Relaxed structures: Fm-3m TiN(100) on Pnnm In4Se3(010)

6 cells of TiN(100) on 1 of In4Se3(010), with [001] along [001]; the film is strained by −2.6% and −3.5% in the plane and +1.2% along its normal. The learned potential PET-MAD placed the film on the substrate, for up to three pairs of terminations. DFT then relaxed up to 6 Å on each side of the interface, with the rest of the substrate held and the rest of the film rigid, and the same atoms of each slab alone.

The interface (24 In, 36 N, 18 Se and 36 Ti atoms), relaxed in r2SCAN+rVV10:
114
Lattice="4.0851 0 0 0 12.3722 0 0 0 51.84" pbc="T T F"
Se 4.082 8.149 6.538
In 4.083 11.017 6.905
In 2.038 7.889 8.167
Se 2.042 10.443 9.211
In 2.05 6.507 10.579
In 4.084 10.434 11.04
Se 2.051 1.744 11.063
Se 0.005 7.881 11.827
In 2.04 4.151 12.113
In 0.011 0.523 12.36
Se 0 4.319 13.866
In 2.043 7.49 14.223
Se 2.043 10.444 14.231
In 0 1.779 14.829
In 0 10.593 15.902
Se 2.043 1.928 16.5
In 2.043 4.882 16.507
Se 0 8.053 16.864
In 0 12.056 18.256
In 2.043 8.176 18.621
Se 0 4.465 18.894
Se 2.043 10.651 19.558
In 0 1.99 19.831
In 2.043 5.87 20.197
Se 2.043 1.867 21.589
In 0 11.068 21.945
Se 0 8.114 21.953
In 2.043 4.407 22.551
In 2.043 7.965 23.624
In 0 1.304 24.23
Se 0 4.258 24.222
Se 2.043 10.506 24.586
In 2.042 6.687 26.104
In 0 10.283 26.307
Se 2.038 1.757 26.6
Se 4.084 7.937 27.422
In 2.035 4.283 27.552
In 4.081 0.314 27.733
Se 4.078 4.264 29.376
In 4.074 1.675 30.126
Se 2.03 1.728 31.802
In 2.022 4.529 31.913
N 4.067 1.707 34.528
N 2.024 3.773 34.519
N 2.024 7.904 34.495
N 4.066 9.961 34.489
N 2.024 12.009 34.524
Ti 2.024 1.708 34.56
Ti 4.067 3.79 34.614
Ti 2.024 5.843 34.618
N 4.066 5.859 34.556
Ti 4.066 7.896 34.664
Ti 2.024 9.959 34.666
Ti 4.066 12.024 34.66
N 2.024 1.714 36.664
Ti 4.066 1.721 36.686
Ti 2.024 3.769 36.687
N 4.066 3.773 36.651
N 2.024 5.834 36.679
Ti 4.066 5.827 36.7
Ti 2.024 7.892 36.704
N 4.066 7.896 36.679
N 2.024 9.961 36.676
Ti 4.066 9.96 36.709
Ti 2.024 12.034 36.703
N 4.066 12.026 36.673
Ti 2.024 1.712 38.797
N 4.066 1.711 38.85
N 2.024 3.772 38.846
Ti 4.066 3.771 38.799
Ti 2.024 5.833 38.802
Ti 4.066 7.896 38.8
Ti 2.024 9.96 38.793
Ti 4.066 12.022 38.795
N 4.066 5.833 38.855
N 2.024 7.896 38.851
N 4.066 9.959 38.851
N 2.024 12.022 38.851
N 2.024 1.71 40.962
Ti 4.066 1.711 40.994
Ti 2.024 3.773 40.994
N 4.067 3.772 40.962
N 2.024 5.834 40.962
Ti 4.066 5.835 40.994
Ti 2.024 7.897 40.994
N 4.067 7.896 40.962
N 2.024 9.958 40.962
Ti 4.066 9.959 40.994
Ti 2.024 12.021 40.994
N 4.067 12.02 40.962
Ti 2.021 1.708 43.091
N 4.065 1.708 43.113
N 2.022 3.77 43.113
Ti 4.063 3.77 43.091
Ti 2.021 5.832 43.091
N 4.065 5.832 43.113
N 2.022 7.894 43.113
Ti 4.063 7.894 43.091
Ti 2.021 9.956 43.091
N 4.065 9.956 43.113
N 2.022 12.018 43.113
Ti 4.063 12.018 43.091
Ti 4.065 1.708 45.123
Ti 2.023 3.77 45.123
Ti 4.065 5.832 45.123
Ti 2.023 7.894 45.123
Ti 4.065 9.957 45.123
Ti 2.023 12.019 45.123
N 2.023 1.711 45.341
N 4.066 3.773 45.341
N 2.023 5.835 45.341
N 4.066 7.897 45.341
N 2.023 9.959 45.341
N 4.066 12.021 45.341

The strained slab of Fm-3m TiN(100) alone (36 N and 36 Ti atoms), relaxed in r2SCAN+rVV10:
72
Lattice="4.0851 0 0 0 12.3722 0 0 0 24" pbc="T T F"
N 4.064 1.671 6.577
N 2.021 3.733 6.577
N 4.064 5.795 6.577
N 2.021 7.857 6.577
N 4.064 9.919 6.577
N 2.021 11.981 6.577
Ti 2.022 1.671 6.765
Ti 4.064 3.733 6.765
Ti 2.022 5.795 6.765
Ti 4.064 7.857 6.765
Ti 2.022 9.919 6.765
Ti 4.064 11.981 6.765
N 2.022 1.671 8.771
Ti 4.064 1.671 8.808
Ti 2.022 3.733 8.808
N 4.064 3.733 8.771
N 2.022 5.795 8.771
Ti 4.064 5.795 8.808
Ti 2.022 7.857 8.808
N 4.064 7.857 8.771
N 2.022 9.919 8.771
Ti 4.064 9.919 8.808
Ti 2.022 11.981 8.808
N 4.064 11.981 8.771
Ti 2.022 1.671 10.886
N 4.064 1.671 10.949
N 2.022 3.733 10.949
Ti 4.064 3.733 10.886
Ti 2.022 5.795 10.886
N 4.064 5.795 10.949
N 2.022 7.857 10.949
Ti 4.064 7.857 10.886
Ti 2.022 9.919 10.885
N 4.064 9.919 10.949
N 2.022 11.981 10.949
Ti 4.064 11.981 10.885
N 2.022 1.671 13.056
Ti 4.064 1.672 13.087
Ti 2.022 3.734 13.087
N 4.065 3.733 13.056
N 2.022 5.795 13.056
Ti 4.064 5.796 13.087
Ti 2.022 7.858 13.087
N 4.065 7.857 13.056
N 2.022 9.919 13.056
Ti 4.064 9.92 13.087
Ti 2.022 11.982 13.087
N 4.065 11.981 13.056
Ti 2.019 1.669 15.184
N 4.063 1.669 15.207
N 2.02 3.731 15.207
Ti 4.061 3.731 15.184
Ti 2.019 5.793 15.184
N 4.063 5.793 15.207
N 2.02 7.855 15.207
Ti 4.061 7.855 15.184
Ti 2.019 9.917 15.184
N 4.063 9.917 15.207
N 2.02 11.979 15.207
Ti 4.061 11.979 15.184
Ti 4.063 1.669 17.217
Ti 2.021 3.731 17.217
Ti 4.063 5.793 17.217
Ti 2.021 7.855 17.217
Ti 4.063 9.917 17.217
Ti 2.021 11.979 17.217
N 2.021 1.671 17.435
N 4.064 3.733 17.435
N 2.021 5.795 17.435
N 4.064 7.857 17.435
N 2.021 9.919 17.435
N 4.064 11.981 17.435
